Relaxed point defects in YRh2Si2 (I4/mmm)

Each is one defect in a periodic cell, named by the atoms that it adds and removes. Nearby atoms may have rearranged, and its site needn't be the most stable one. Unless it was free, the lattice is the bulk crystal's, which may come from another functional.

One Y vacancy (Rh24Si24Y11), relaxed in r2SCAN:
59
Lattice="0 0 9.9611 -2.0194 -10.0972 -4.9805 4.0389 -28.2722 0" pbc="T T T"
Si -0.007 -20.191 -3.751
Rh 2.019 -36.349 -2.479
Rh 2.016 -32.312 -2.481
Rh 2.018 -28.272 -2.502
Rh -0.002 -22.216 -2.486
Rh 0 -18.172 -2.481
Rh 0.002 -14.134 -2.494
Si 2.023 -34.337 -1.23
Si 2.047 -30.264 -1.233
Si 2.046 -26.279 -1.232
Si 2.019 -22.215 -1.228
Y -0.012 -20.194 0
Y -0.013 -16.168 0
Y 0.011 -12.128 0
Y 0.015 -8.063 0
Y 0 -4.027 0
Si 2.023 -34.337 1.23
Si 2.047 -30.264 1.233
Si 2.046 -26.279 1.232
Si 2.019 -22.215 1.228
Si 2.026 -18.178 1.23
Si 2.019 -14.136 1.227
Rh 2.019 -36.349 2.479
Rh 2.016 -32.312 2.481
Rh 2.018 -28.272 2.502
Rh 2.018 -24.236 2.486
Rh -0.002 -22.216 2.486
Rh 2.019 -20.197 2.499
Rh 0 -18.172 2.481
Rh 2.022 -16.154 2.494
Rh 0.002 -14.134 2.494
Rh 0.001 -10.097 2.479
Rh 0.003 -6.058 2.499
Rh 0 -2.021 2.502
Si -0.026 -12.091 3.749
Si -0.028 -8.106 3.747
Si -0.007 -20.191 3.751
Si 0.001 -16.155 3.753
Si -0.003 -4.032 3.751
Si 0 0 3.761
Y 2.02 -34.343 4.981
Y 2.005 -30.306 4.981
Y 2.008 -26.241 4.981
Y 2.032 -22.201 4.981
Y 2.032 -18.175 4.981
Y 2.019 -14.136 4.981
Si 0.001 -16.155 6.208
Si -0.026 -12.091 6.212
Si -0.028 -8.106 6.214
Si -0.003 -4.032 6.21
Si 0 0 6.2
Rh 2.018 -24.236 7.475
Rh 2.019 -20.197 7.462
Rh 2.022 -16.154 7.467
Rh 0.001 -10.097 7.483
Rh 0.003 -6.058 7.462
Rh 0 -2.021 7.459
Si 2.026 -18.178 8.731
Si 2.019 -14.136 8.735
